Relaxed surfaces of SrGa12O19 (P63/mmc)

Miller indices refer to the conventional cell with roughly a = 5.8 Å, c = 22.8 Å. A slab's termination, or an adsorbate's site, needn't be the most stable one. Unless it was free, the lattice is the bulk crystal's, which may come from another functional.

A (0001) slab (24 Ga, 38 O and 2 Sr atoms), relaxed in r2SCAN with the first 38 atoms held:
64
Lattice="5.7988 0 0 -2.8994 5.0219 0 0 0 36.8105" pbc="T T F"
Ga 0 0 12.027
Ga 0 3.348 12.648
O 0 1.561 13.225
O -1.548 4.242 13.225
O 1.548 4.242 13.225
O 2.899 1.674 13.286
Ga 1.462 0.844 14.522
Ga 4.336 0.844 14.522
Ga 2.899 3.333 14.522
O 0 0 15.447
O 2.899 0.045 15.449
O 1.489 2.488 15.449
O 4.31 2.488 15.449
Ga 0 3.348 16.354
Ga 0 0 17.722
Sr 2.899 1.674 17.722
O 0 1.831 17.722
O -1.314 4.106 17.722
O 1.314 4.106 17.722
Ga 0 3.348 19.089
O 0 0 19.996
O 2.899 0.045 19.994
O 1.489 2.488 19.994
O 4.31 2.488 19.994
Ga 1.462 0.844 20.921
Ga 4.336 0.844 20.921
Ga 2.899 3.333 20.921
O 0 1.561 22.219
O 2.899 1.674 22.157
O -1.548 4.242 22.219
O 1.548 4.242 22.219
Ga 0 3.348 22.795
Ga 0 0 23.416
Ga 2.899 1.674 24.037
O 1.352 0.78 24.614
O 4.447 0.78 24.614
O 2.899 3.461 24.614
O 0 3.348 24.675
Ga 2.899 1.674 8.083
O -1.398 2.541 8.549
O 1.398 2.541 8.549
O 0 4.962 8.549
O 0 0 8.667
Ga 0 1.676 9.516
Ga -1.448 4.184 9.516
Ga 1.448 4.184 9.516
O 0 3.348 10.717
O 1.368 0.79 10.82
O 4.431 0.79 10.82
O 2.899 3.443 10.82
Ga 2.899 1.674 11.452
Ga 0 1.715 25.923
Ga -1.414 4.164 25.923
Ga 1.414 4.164 25.923
O 0 0 26.77
O -1.411 2.533 26.874
O 1.411 2.533 26.874
O 0 4.977 26.874
Ga 2.899 1.674 28.061
Ga 0 0 28.737
Sr 0 3.348 29.016
O 1.516 0.875 29.149
O 4.283 0.875 29.149
O 2.899 3.272 29.149

A (11-20) slab (96 Ga, 152 O and 8 Sr atoms), relaxed in r2SCAN:
256
Lattice="10.0439 0 0 0 22.7779 0 0 0 27.2696" pbc="T T F"
Sr 4.039 5.694 7.433
Sr 6.005 17.083 7.433
O 3.07 3.341 7.51
O 3.07 8.048 7.51
O 6.974 14.73 7.51
O 6.974 19.437 7.51
O 5.988 1.295 7.728
O 5.988 10.094 7.728
O 4.056 12.684 7.728
O 4.056 21.483 7.728
Ga 4.548 2.321 8.022
Ga 4.548 9.068 8.022
Ga 5.496 13.71 8.022
Ga 5.496 20.457 8.022
O 1.738 5.694 8.445
O 8.306 17.083 8.445
O 5.386 3.943 8.6
O 5.386 7.446 8.6
O 4.658 15.332 8.6
O 4.658 18.835 8.6
Ga 1.929 3.806 8.881
Ga 1.929 7.583 8.881
Ga 8.114 15.195 8.881
Ga 8.114 18.972 8.881
O 8.077 5.694 9.02
O 1.967 17.083 9.02
O 0.092 3.714 9.144
O 0.092 7.674 9.144
O 9.952 15.103 9.144
O 9.952 19.063 9.144
Ga 6.769 0.59 9.199
Ga 6.769 10.799 9.199
Ga 3.275 11.979 9.199
Ga 3.275 22.188 9.199
O 8.604 1.082 9.265
O 3.553 1.292 9.3
O 3.553 10.097 9.3
O 8.604 10.307 9.265
O 1.44 12.471 9.265
O 6.491 12.681 9.3
O 6.491 21.486 9.3
O 1.44 21.696 9.265
Ga 9.998 5.694 9.363
Ga 0.046 17.083 9.363
Ga 0 0 9.628
Ga 6.829 4.347 9.564
Ga 6.829 7.042 9.564
Ga 0 11.389 9.628
Ga 3.214 15.736 9.564
Ga 3.214 18.431 9.564
Ga 9.45 2.586 10.52
Ga 9.45 8.803 10.52
Ga 0.594 13.975 10.52
Ga 0.594 20.192 10.52
O 2.596 3.597 10.596
O 2.596 7.792 10.596
O 7.448 14.986 10.596
O 7.448 19.181 10.596
O 0.797 1.259 10.726
O 6.145 5.694 10.733
O 0.797 10.13 10.726
O 9.247 12.648 10.726
O 3.899 17.083 10.733
O 9.247 21.519 10.726
O 5.85 1.22 10.799
Ga 3.945 2.365 10.818
O 7.721 3.337 10.751
O 7.721 8.052 10.751
Ga 3.945 9.024 10.818
O 5.85 10.169 10.799
O 4.194 12.609 10.799
Ga 6.099 13.754 10.818
O 2.323 14.726 10.751
O 2.323 19.441 10.751
Ga 6.099 20.413 10.818
O 4.194 21.558 10.799
O 0.679 5.694 11.079
O 9.365 17.083 11.079
Ga 5.022 0 12.1
Ga 6.75 2.406 12.147
O 5.01 3.374 12.076
Ga 4.945 5.694 12.114
O 5.01 8.015 12.076
Ga 6.75 8.983 12.147
Ga 5.022 11.389 12.1
Ga 3.294 13.795 12.147
O 5.034 14.763 12.076
Ga 5.099 17.083 12.114
O 5.034 19.404 12.076
Ga 3.294 20.372 12.147
Ga 1.623 0.605 12.244
O 3.416 1.172 12.193
O 10.035 3.393 12.167
Ga 1.65 4.35 12.211
Ga 1.65 7.039 12.211
O 10.035 7.996 12.167
O 3.416 10.217 12.193
Ga 1.623 10.784 12.244
Ga 8.421 11.994 12.244
O 6.628 12.561 12.193
O 0.008 14.782 12.167
Ga 8.394 15.739 12.211
Ga 8.394 18.428 12.211
O 0.008 19.385 12.167
O 6.628 21.606 12.193
Ga 8.421 22.173 12.244
O 8.363 1.234 12.258
O 3.144 5.694 12.341
O 8.363 10.155 12.258
O 1.68 12.623 12.258
O 6.899 17.083 12.341
O 1.68 21.544 12.258
Sr 8.428 5.694 12.404
Sr 1.616 17.083 12.404
O 5.767 1.195 13.482
O 5.767 10.194 13.482
O 4.277 12.584 13.482
O 4.277 21.583 13.482
Ga 9.223 2.465 13.574
O 7.552 3.39 13.59
O 0.89 5.694 13.607
O 7.552 7.999 13.59
Ga 9.223 8.924 13.574
Ga 0.821 13.854 13.574
O 2.492 14.779 13.59
O 9.154 17.083 13.607
O 2.492 19.388 13.59
Ga 0.821 20.313 13.574
Ga 4.201 2.465 13.696
O 2.53 3.39 13.68
O 5.912 5.694 13.662
O 2.53 7.999 13.68
Ga 4.201 8.924 13.696
Ga 5.843 13.854 13.696
O 7.514 14.779 13.68
O 4.132 17.083 13.662
O 7.514 19.388 13.68
Ga 5.843 20.313 13.696
O 0.745 1.195 13.787
O 0.745 10.194 13.787
O 9.299 12.584 13.787
O 9.299 21.583 13.787
Sr 3.406 5.694 14.865
O 8.166 5.694 14.929
O 1.878 17.083 14.929
Sr 6.638 17.083 14.865
Ga 6.645 0.605 15.025
O 3.341 1.234 15.012
O 3.341 10.155 15.012
Ga 6.645 10.784 15.025
Ga 3.399 11.994 15.025
O 6.702 12.623 15.012
O 6.702 21.544 15.012
Ga 3.399 22.173 15.025
O 8.437 1.172 15.076
Ga 1.728 2.406 15.123
O 5.014 3.393 15.103
Ga 6.672 4.35 15.059
Ga 6.672 7.039 15.059
O 5.014 7.996 15.103
Ga 1.728 8.983 15.123
O 8.437 10.217 15.076
O 1.606 12.561 15.076
Ga 8.316 13.795 15.123
O 5.03 14.782 15.103
Ga 3.372 15.739 15.059
Ga 3.372 18.428 15.059
O 5.03 19.385 15.103
Ga 8.316 20.372 15.123
O 1.606 21.606 15.076
Ga 0 0 15.169
O 10.032 3.374 15.194
Ga 9.967 5.694 15.156
O 10.032 8.015 15.194
Ga 0 11.389 15.169
O 0.012 14.763 15.194
Ga 0.077 17.083 15.156
O 0.012 19.404 15.194
O 5.701 5.694 16.191
O 4.343 17.083 16.191
O 0.828 1.22 16.47
O 5.819 1.259 16.543
Ga 8.967 2.365 16.452
O 2.699 3.337 16.519
O 1.123 5.694 16.537
O 2.699 8.052 16.519
Ga 8.967 9.024 16.452
O 5.819 10.13 16.543
O 0.828 10.169 16.47
O 4.225 12.648 16.543
O 9.216 12.609 16.47
Ga 1.077 13.754 16.452
O 7.345 14.726 16.519
O 8.921 17.083 16.537
O 7.345 19.441 16.519
Ga 1.077 20.413 16.452
O 4.225 21.519 16.543
O 9.216 21.558 16.47
Ga 4.428 2.586 16.749
O 7.618 3.597 16.674
O 7.618 7.792 16.674
Ga 4.428 8.803 16.749
Ga 5.616 13.975 16.749
O 2.426 14.986 16.674
O 2.426 19.181 16.674
Ga 5.616 20.192 16.749
Ga 5.022 0 17.642
Ga 5.022 11.389 17.642
Ga 1.807 4.347 17.706
Ga 1.807 7.042 17.706
Ga 8.236 15.736 17.706
Ga 8.236 18.431 17.706
Ga 4.976 5.694 17.907
Ga 5.068 17.083 17.907
O 3.582 1.082 18.005
O 8.575 1.292 17.969
O 8.575 10.097 17.969
O 3.582 10.307 18.005
O 6.462 12.471 18.005
O 1.469 12.681 17.969
O 1.469 21.486 17.969
O 6.462 21.696 18.005
Ga 1.747 0.59 18.071
O 5.114 3.714 18.126
O 5.114 7.674 18.126
Ga 1.747 10.799 18.071
Ga 8.297 11.979 18.071
O 4.93 15.103 18.126
O 4.93 19.063 18.126
Ga 8.297 22.188 18.071
O 3.055 5.694 18.25
O 6.989 17.083 18.25
Ga 6.951 3.806 18.389
Ga 6.951 7.583 18.389
Ga 3.093 15.195 18.389
Ga 3.093 18.972 18.389
O 0.364 3.943 18.67
O 0.364 7.446 18.67
O 9.68 15.332 18.67
O 9.68 18.835 18.67
O 6.76 5.694 18.825
O 3.284 17.083 18.825
Ga 9.57 2.321 19.248
Ga 9.57 9.068 19.248
Ga 0.474 13.71 19.248
Ga 0.474 20.457 19.248
O 0.966 1.295 19.541
O 0.966 10.094 19.541
O 9.078 12.684 19.541
O 9.078 21.483 19.541
O 8.092 3.341 19.76
Sr 9.061 5.694 19.836
O 8.092 8.048 19.76
O 1.952 14.73 19.76
Sr 0.983 17.083 19.836
O 1.952 19.437 19.76

A (11-27) slab (120 Ga, 190 O and 10 Sr atoms), relaxed in r2SCAN with the first 171 atoms held:
320
Lattice="10.0439 0 0 5.0219 30.5084 0 0 0 29.6916" pbc="T T F"
O 5.802 16.871 11.927
O 5.067 10.594 12.028
O 10.044 10.595 12.029
O 12.577 25.874 11.999
Ga 5.022 15.077 12.14
O 7.555 25.822 12.057
O 2.488 4.333 12.222
O 7.51 4.281 12.281
O 4.977 19.561 12.252
O 10.044 19.56 12.25
O 4.242 13.284 12.352
O 13.392 28.427 12.385
O 8.483 28.473 12.426
O 9.264 13.154 12.499
Ga 11.718 24.208 12.508
Ga 8.355 11.286 12.645
Ga 11.718 15.541 12.553
O 10.959 22.313 12.58
Ga 14.222 26.549 12.636
Ga 8.355 2.65 12.717
Sr 1.674 6.968 12.681
Ga 5.022 6.968 12.681
O 6.853 6.968 12.681
Ga 4.178 17.913 12.708
Ga 9.2 17.896 12.727
Ga 9.2 26.532 12.654
O 5.937 22.132 12.783
Ga 6.696 28.903 12.809
O 9.264 0.783 12.863
O 3.461 15.972 12.937
Ga 6.696 20.237 12.854
O 4.242 0.652 13.01
O 8.37 16.017 12.977
O 2.488 9.603 13.14
O 7.51 9.655 13.081
O 5.022 24.885 13.112
O 9.999 24.884 13.111
Ga 10.044 29.367 13.222
O 5.067 3.342 13.334
O 10.044 3.341 13.333
O 12.577 18.623 13.305
O 7.555 18.571 13.363
O 10.824 27.574 13.435
O 6.696 12.209 13.467
O 11.605 12.254 13.508
Ga 8.37 7.989 13.591
O 5.802 27.443 13.581
Ga 13.392 29.831 13.636
O 9.128 6.094 13.662
Ga 5.866 10.33 13.718
Ga 10.888 10.313 13.737
Ga 6.711 25.576 13.727
Ga 0.844 1.677 13.809
Ga 5.866 1.694 13.79
Ga 6.711 16.94 13.799
O 8.213 21.258 13.763
Ga 10.044 21.258 13.763
Sr 13.392 21.258 13.763
Ga 3.348 4.018 13.936
O 4.106 5.913 13.865
Ga 3.348 12.685 13.891
O 5.802 15.072 13.946
O 11.605 30.261 14.019
O 10.824 14.942 14.092
O 6.696 30.307 14.06
O 5.022 8.666 14.194
O 10.089 8.665 14.193
O 7.555 23.945 14.164
O 12.577 23.893 14.222
Ga 10.044 13.149 14.305
O 2.488 2.352 14.445
O 7.51 2.404 14.387
O 5.022 17.631 14.415
O 9.999 17.632 14.416
O 9.264 11.355 14.517
O 8.37 26.499 14.55
O 13.505 26.544 14.59
O 4.242 11.225 14.664
Ga 6.696 13.612 14.718
O 5.937 20.384 14.744
Ga 6.696 22.279 14.673
O 1.831 5.039 14.846
Sr 6.696 5.039 14.846
Ga 10.044 5.039 14.846
Ga 3.333 9.357 14.81
Ga 4.178 24.603 14.819
Ga 9.2 24.62 14.8
Ga 3.333 0.721 14.882
Ga 4.178 15.967 14.891
Ga 9.2 15.984 14.872
O 10.959 20.203 14.947
Ga 11.718 18.308 15.018
Ga 11.718 26.975 14.974
O 9.264 29.362 15.028
O 8.483 14.043 15.101
O 3.348 14.088 15.142
O 2.488 7.726 15.246
O 14.285 29.232 15.174
O 7.51 7.675 15.304
O 4.977 22.955 15.275
O 10.044 22.956 15.277
Ga 5.022 27.438 15.387
O 5.022 1.412 15.497
O 10.089 1.414 15.499
O 12.577 16.642 15.528
O 7.555 16.694 15.47
O 11.718 10.28 15.632
O 5.802 25.645 15.599
O 6.583 10.326 15.673
O 10.824 25.515 15.746
O 4.106 4.165 15.827
Ga 3.348 6.06 15.755
Ga 8.37 27.902 15.8
Ga 5.866 8.384 15.902
Ga 10.888 8.401 15.883
O 3.191 19.329 15.928
Ga 5.022 19.329 15.928
Sr 8.37 19.329 15.928
Ga 11.733 23.647 15.892
O 9.128 3.984 16.03
Ga 11.733 15.011 15.964
Ga 5.866 30.274 15.955
Ga 10.888 30.257 15.974
Ga 8.37 2.089 16.101
Ga 8.37 10.756 16.056
O 10.824 13.143 16.11
O 6.583 28.332 16.184
O 11.718 28.378 16.224
O 5.802 13.013 16.257
O 12.577 22.016 16.329
O 5.067 6.736 16.358
O 10.044 6.738 16.359
O 7.555 21.964 16.387
Ga 5.022 11.22 16.469
O 7.51 0.423 16.61
O 2.488 0.475 16.552
O 4.977 15.703 16.581
O 10.044 15.702 16.58
O 4.242 9.426 16.682
O 13.392 24.57 16.714
O 9.264 9.296 16.828
Ga 11.718 20.35 16.838
O 8.483 24.615 16.755
Ga 11.718 11.684 16.883
O 10.959 18.455 16.909
Sr 1.674 3.11 17.011
Ga 5.022 3.11 17.011
O 6.853 3.11 17.011
Ga 8.355 7.428 16.975
Ga 4.178 14.055 17.037
Ga 4.178 22.691 16.965
Ga 9.2 22.674 16.984
Ga 13.377 29.301 17.047
Ga 9.2 14.038 17.056
O 5.937 18.274 17.112
Ga 6.696 25.046 17.138
Ga 6.696 16.379 17.183
O 14.285 27.433 17.193
O 3.461 12.114 17.266
O 8.37 12.159 17.307
O 9.264 27.303 17.339
O 7.51 5.798 17.411
O 5.022 21.027 17.441
O 9.999 21.026 17.44
O 2.488 5.746 17.469
O 2.534 14.765 17.634
Ga 10.044 25.509 17.552
O 7.555 14.713 17.693
O 5.022 29.992 17.662
O 10.089 29.993 17.663
O 10.824 23.716 17.764
O 9.78 14.671 7.522
O 11.259 25.511 8.279
Ga 8.34 14.842 8.521
O 7.497 13.185 8.743
O 2.634 13.596 8.652
O 5.297 29.062 8.676
Ga 11.002 14.165 8.77
O 6.76 15.79 8.971
O 11.51 16.083 9.181
O 5.452 18.568 9.429
Ga 10.032 25.157 9.433
O 8.852 9.927 9.458
Ga 8.54 11.772 9.515
Ga 5.977 14.141 9.514
Sr 13.191 25.266 9.494
O 8.288 24.846 9.647
Ga 6.799 29.223 9.575
O 7.68 27.622 9.746
O 10.139 12.644 9.793
Ga 3.088 16.323 9.845
O 12.655 27.74 9.837
O 5.043 12.589 9.873
O 10.605 18.734 9.862
Ga 10.047 16.976 10.064
O 9.974 21.499 10.051
Ga 14.294 28.47 10.083
O 8.369 30.195 10.101
Ga 3.273 13.053 10.25
O 9.199 15.234 10.196
Ga 6.601 17.389 10.211
O 13.604 30.427 10.241
O 4.373 15.141 10.258
O 5.799 24.186 10.38
Ga 6.818 25.829 10.352
O 4.624 2.452 10.538
Ga 4.327 19.497 10.49
Ga 9.162 19.914 10.538
O 8.354 17.791 10.637
O 11.094 23.974 10.622
Ga 9.129 28.47 10.552
O 1.728 8.684 10.716
Ga 10.045 9.165 10.656
Sr 6.739 8.987 10.777
O 12.747 20.435 10.823
Ga 11.554 22.081 10.78
O 5.075 26.819 10.836
Ga 6.985 0.179 10.913
O 2.535 11.457 10.914
O 3.237 17.849 10.861
O 10.094 26.9 10.939
O 9.454 2.589 10.958
O 7.44 11.512 11.019
Ga 10.042 0.831 11.101
O 10.167 5.373 11.119
O 7.52 20.508 11.119
Ga 3.454 1.241 11.298
Sr 8.266 22.965 11.301
O 10.793 29.414 11.335
O 5.86 29.544 11.278
O 4.345 8.035 11.387
Ga 3.193 9.69 11.426
O 11.853 14.103 11.373
O 6.619 14.176 11.381
Ga 10.98 12.365 11.485
Ga 11.692 18.908 11.49
Ga 11.835 27.534 11.469
Ga 5.776 3.323 11.622
Ga 0.857 3.746 11.627
O 8.968 7.854 11.584
Ga 5.773 12.271 11.617
O 13.267 23.047 11.63
O 1.687 1.612 11.71
Ga 8.401 14.64 11.746
Ga 5.01 23.402 11.793
O 6.79 1.687 11.948
Ga 8.607 5.862 11.868
O 10.771 16.95 11.853
Ga 8.602 4.225 17.819
O 6.807 8.414 17.762
Ga 10.009 17.134 17.942
O 5.764 23.617 17.865
Ga 13.426 25.948 17.938
O 1.708 8.497 18.003
O 8.967 2.22 18.11
Ga 10.9 6.322 18.065
Ga 5.765 6.802 18.078
Sr 3.167 17.636 18.107
Ga 10.801 28.319 18.065
O 8.106 17.479 18.211
Ga 6.677 21.799 18.153
Ga 5.958 28.223 18.191
Ga 3.2 0.394 18.261
O 4.35 2.041 18.308
O 5.712 11.132 18.332
Ga 6.796 13.105 18.283
O 11.647 26.414 18.318
O 6.825 26.461 18.339
Ga 3.463 8.892 18.4
O 10.903 11.049 18.417
O 10.167 4.694 18.573
Ga 10.058 9.248 18.582
O 12.621 19.986 18.58
O 9.478 7.485 18.733
O 5.039 13.698 18.719
O 12.466 29.076 18.676
Ga 7.006 9.967 18.781
O 9.957 13.686 18.802
Ga 6.723 18.767 18.81
O 7.799 20.259 18.815
O 7.551 29.125 18.784
Sr 6.743 1.102 18.907
O 8.271 22.793 18.872
Ga 10.048 0.919 19.031
O 1.735 1.39 18.982
Ga 4.102 12.165 19.13
Ga 11.532 14.532 19.15
Ga 4.214 20.588 19.144
O 13.381 22.794 19.053
O 4.613 7.675 19.168
O 11.148 16.397 19.18
Ga 9.408 21.204 19.21
O 9.432 25.443 19.43
Ga 8.306 27.54 19.419
O 8.616 10.137 19.479
Ga 11.645 23.263 19.48
O 4.178 25.351 19.499
O 5.091 18.914 19.57
Ga 4.996 23.578 19.649
O 3.323 10.508 19.651
Ga 9.12 12.11 19.75
O 5.578 21.787 19.825
O 10.066 28.014 19.819
O 7.415 12.599 19.914
O 2.567 13.117 19.891
Ga 8.07 24.372 19.86
O 5.126 27.943 19.897
Ga 11.769 11.448 20.085
O 8.864 0.154 20.24
Ga 11.008 26.47 20.177
Ga 13.57 28.826 20.174
O 10.565 22.026 20.286
O 6.44 24.455 20.54
O 11.789 24.815 20.733
Ga 5.957 26.415 20.885
O 7.678 26.866 20.984
O 12.523 27.419 20.956
O 10.315 11.651 21.056
Ga 13.365 25.766 21.176
O 4.761 25.941 22.175

A (11-26) slab (120 Ga, 190 O and 10 Sr atoms), relaxed in r2SCAN with the first 122 atoms held:
320
Lattice="10.0439 0 0 0 28.6614 0 0 0 26.9212" pbc="T T F"
O 5.022 4.573 11.385
O 9.999 4.572 11.384
O 0 18.904 11.385
O 5.067 18.903 11.384
O 0.78 7.279 11.504
Ga 3.348 9.545 11.533
Ga 0.844 11.921 11.508
Ga 5.866 11.906 11.528
Ga 8.37 14.25 11.479
O 4.242 21.61 11.504
Ga 1.674 23.876 11.533
Ga 9.2 26.237 11.528
Ga 4.178 26.252 11.508
Ga 6.696 28.58 11.479
O 5.802 7.16 11.66
O 9.264 21.491 11.66
Ga 6.711 5.309 11.946
O 1.561 10.003 11.883
O 6.696 10.051 11.92
Ga 8.355 19.639 11.946
O 3.461 24.333 11.883
O 8.37 24.382 11.92
O 7.51 12.627 12.112
O 2.488 12.674 12.05
O 2.534 27.005 12.05
O 7.555 26.957 12.112
Ga 0 1.006 12.308
Sr 3.348 1.006 12.308
O 8.213 1.006 12.308
Sr 1.674 15.337 12.308
Ga 5.022 15.337 12.308
O 6.853 15.337 12.308
O 7.555 3.716 12.505
O 7.51 18.046 12.505
O 2.534 3.668 12.567
O 2.488 17.999 12.567
O 3.461 6.34 12.734
O 8.37 6.291 12.697
Ga 8.355 11.034 12.671
O 6.696 20.622 12.697
O 1.561 20.67 12.734
Ga 6.711 25.364 12.671
O 9.264 9.182 12.957
O 5.802 23.513 12.957
Ga 6.696 2.093 13.138
Ga 4.178 4.421 13.109
Ga 9.2 4.436 13.089
Ga 1.674 6.798 13.084
O 4.242 9.063 13.113
Ga 8.37 16.423 13.138
Ga 0.844 18.752 13.109
Ga 5.866 18.767 13.089
Ga 3.348 21.128 13.084
O 0.78 23.394 13.113
O 0 11.769 13.232
O 5.067 11.771 13.233
O 5.022 26.1 13.232
O 9.999 26.101 13.233
O 5.937 0.208 13.353
O 9.128 14.539 13.353
Ga 5.022 7.291 13.461
Ga 0 21.622 13.461
O 0.915 0.043 13.569
O 4.106 14.374 13.569
O 0 2.814 13.689
O 4.977 2.812 13.688
O 0.045 17.143 13.688
O 5.022 17.144 13.689
O 5.802 5.519 13.808
Ga 8.37 7.785 13.838
Ga 0.844 10.146 13.833
Ga 5.866 10.161 13.813
Ga 3.348 12.49 13.783
O 9.264 19.85 13.808
Ga 6.696 22.116 13.838
Ga 4.178 24.477 13.833
Ga 9.2 24.492 13.813
Ga 1.674 26.821 13.783
O 0.78 5.4 13.964
O 4.242 19.731 13.964
O 6.583 8.243 14.187
O 1.674 8.292 14.225
O 3.348 22.622 14.225
O 8.483 22.574 14.187
Ga 1.689 3.549 14.251
Ga 3.333 17.88 14.251
O 2.488 10.867 14.416
O 7.51 10.914 14.354
O 2.534 25.198 14.416
O 7.555 25.245 14.354
Ga 0 13.577 14.613
O 1.831 13.577 14.613
Sr 6.696 13.577 14.613
O 3.191 27.907 14.613
Ga 5.022 27.907 14.613
Sr 8.37 27.907 14.613
O 2.534 1.956 14.809
O 2.488 16.286 14.809
O 7.555 1.908 14.871
O 7.51 16.239 14.871
O 3.348 4.531 15.001
O 8.483 4.58 15.038
Ga 3.333 9.274 14.975
O 1.674 18.862 15.001
O 6.583 18.91 15.038
Ga 1.689 23.604 14.975
O 4.242 7.423 15.262
O 0.78 21.753 15.262
Ga 1.674 0.333 15.443
Ga 4.178 2.677 15.393
Ga 9.2 2.661 15.413
Ga 6.696 5.038 15.388
O 9.264 7.303 15.418
Ga 3.348 14.663 15.443
Ga 0.844 17.007 15.393
Ga 5.866 16.992 15.413
Ga 8.37 19.368 15.388
O 5.802 21.634 15.418
O 0.045 10.011 15.538
O 5.022 10.009 15.536
O 0 24.34 15.536
O 4.977 24.341 15.538
O 7.68 21.119 7.584
O 7.419 6.546 7.668
O 2.281 21.757 7.84
O 2.679 7.134 7.934
O 6.716 18.488 7.911
O 6.536 24.191 7.917
Sr 2.941 4.659 8.042
O 8.536 9.453 8.003
O 3.615 9.839 8.066
O 9.16 12.243 8.107
O 0.102 14.853 8.118
O 1.231 24.204 8.055
Ga 8.645 13.92 8.316
Ga 5.108 19.008 8.284
O 5.689 26.96 8.264
O 5.003 0.89 8.447
Ga 8.568 7.717 8.42
Ga 7.136 22.58 8.352
Ga 6.49 28.574 8.378
O 0.033 1.112 8.542
Ga 0.678 22.267 8.532
Ga 4.182 7.974 8.62
O 4.463 12.513 8.603
O 5.047 15.47 8.581
Ga 8.246 19.633 8.568
O 0.581 26.853 8.593
O 6.245 3.565 8.67
Ga 2.01 10.276 8.74
Ga 2.884 24.423 8.734
Ga 6.561 5.402 8.753
Ga 5.098 10.759 8.925
O 8.99 17.925 8.869
Ga 9.888 25.135 8.922
O 4.895 6.193 9.047
O 9.953 6.542 9.041
O 3.882 17.899 8.974
O 4.958 20.662 9.027
O 1.063 3.497 9.059
Ga 8.395 10.896 9.076
O 9.917 20.673 9.086
O 9.071 23.335 9.124
Ga 6.584 25.498 9.138
O 5.728 8.937 9.187
Ga 0.996 13.723 9.197
Ga 5.609 13.875 9.161
Ga 4.136 27.912 9.159
Ga 9.496 28.194 9.173
Ga 1.619 1.689 9.323
Ga 3.263 21.401 9.328
O 0.973 9.003 9.41
Ga 3.479 16.051 9.367
O 4.046 23.25 9.388
Ga 1.625 7.164 9.488
O 1.739 11.906 9.505
O 7.404 14.368 9.523
O 8.331 26.047 9.543
O 3.256 26.117 9.494
O 2.519 -0.002 9.627
O 7.757 0.193 9.553
O 6.691 11.503 9.589
Ga 5.154 2.508 9.718
O 2.607 14.373 9.725
O 3.343 2.701 9.774
Sr 8.653 2.912 9.853
Sr 6.868 17.018 9.954
Ga 0.062 17.342 10.113
O 2.456 5.538 10.246
O 1.823 16.919 10.16
O 7.627 5.349 10.292
Ga 3.408 12.76 10.34
O 7.439 19.767 10.31
O 2.498 19.912 10.253
O 6.649 22.458 10.324
Ga 1.65 27.06 10.305
O 3.378 8.038 10.433
O 1.516 22.451 10.382
O 8.39 8.072 10.45
O 4.219 10.929 10.686
Ga 0.827 20.563 10.707
O 0.737 25.263 10.686
Ga 4.134 6.187 10.829
Ga 9.248 6.228 10.804
Ga 6.63 8.585 10.781
O 9.307 10.791 10.806
O 0.031 13.513 10.818
Ga 3.289 18.285 10.84
Ga 5.8 20.568 10.801
Ga 8.407 22.884 10.844
O 5.736 25.15 10.797
O 4.991 27.842 10.839
Ga 1.659 3.898 10.861
O 5.051 13.565 10.985
O 0.01 27.911 10.986
Ga 10.034 9.04 11.117
O 4.092 16.32 11.142
Ga 4.988 23.348 11.08
O 5.956 1.703 11.177
O 1.069 1.919 11.163
O 9.119 16.095 11.208
O 4.088 12.88 15.745
O 0.925 27.149 15.713
Ga 0.01 5.543 15.805
O 8.974 12.663 15.759
Ga 5.056 19.896 15.841
O 5.951 26.924 15.779
O 4.993 1.017 15.936
O 10.034 15.333 15.935
O 10.012 1.069 16.104
O 0.737 3.792 16.116
Ga 3.413 5.998 16.14
Ga 0.795 8.355 16.117
Ga 5.91 8.396 16.092
Ga 8.385 10.684 16.06
O 5.052 15.402 16.083
O 4.308 18.094 16.124
Ga 1.637 20.36 16.077
Ga 4.244 22.676 16.12
Ga 6.755 24.959 16.081
O 5.825 3.653 16.236
O 9.307 17.981 16.236
Ga 9.217 22.681 16.214
O 1.654 6.51 16.471
O 6.666 6.545 16.489
O 8.528 20.793 16.539
Ga 6.636 1.823 16.581
O 2.417 9.233 16.629
Ga 8.394 16.184 16.616
O 3.395 20.786 16.598
O 2.605 23.477 16.611
O 7.588 9.044 16.676
O 7.546 23.332 16.669
Ga 9.982 25.902 16.808
O 8.221 26.325 16.761
Sr 3.176 26.226 16.968
Sr 1.391 11.67 17.068
O 6.701 11.881 17.147
O 7.436 0.21 17.196
Ga 4.89 12.075 17.203
O 3.353 3.08 17.332
O 7.525 14.585 17.294
O 2.64 0.214 17.398
O 8.305 2.676 17.416
Ga 8.419 7.419 17.434
O 2.287 14.389 17.369
O 6.788 17.127 17.428
O 1.713 17.197 17.378
O 9.07 5.58 17.511
O 5.998 19.994 17.534
Ga 8.424 12.894 17.598
Ga 6.781 21.843 17.593
Ga 6.565 27.193 17.554
Ga 9.047 0.86 17.725
O 4.315 5.646 17.734
Ga 0.548 15.05 17.748
Ga 4.435 0.707 17.761
Ga 1.649 3.686 17.845
Ga 5.908 15.332 17.763
Ga 3.46 17.746 17.784
O 0.973 19.909 17.797
O 0.127 22.571 17.835
O 0.091 8.04 17.88
O 5.149 8.389 17.874
O 8.981 11.085 17.862
O 5.086 22.582 17.895
O 6.162 25.344 17.947
Ga 4.946 3.823 17.996
Ga 0.156 18.109 17.999
O 1.054 25.319 18.052
Ga 8.034 4.306 18.181
Ga 3.483 9.181 18.168
Ga 7.16 18.821 18.187
O 5.581 2.07 18.318
Ga 5.862 6.608 18.301
O 3.799 11.018 18.251
O 9.463 16.391 18.328
O 4.997 27.774 18.341
O 10.011 13.471 18.38
Ga 9.366 20.977 18.39
Ga 1.798 23.611 18.353
Ga 1.476 6.865 18.501
O 5.041 13.693 18.474
Ga 3.554 14.67 18.543
Ga 1.399 0.662 18.606
Ga 2.908 20.663 18.569
Ga 4.935 24.236 18.638
O 4.355 16.284 18.657
O 0.884 2.34 18.814
O 9.942 28.391 18.803
O 6.429 4.744 18.855
O 1.507 5.13 18.918
Sr 7.103 9.923 18.879
O 8.813 19.04 18.866
O 7.365 7.448 18.988
O 3.508 19.053 19.005
O 3.328 24.756 19.01
O 7.762 21.487 19.081
O 2.625 8.036 19.253
O 2.364 22.125 19.337
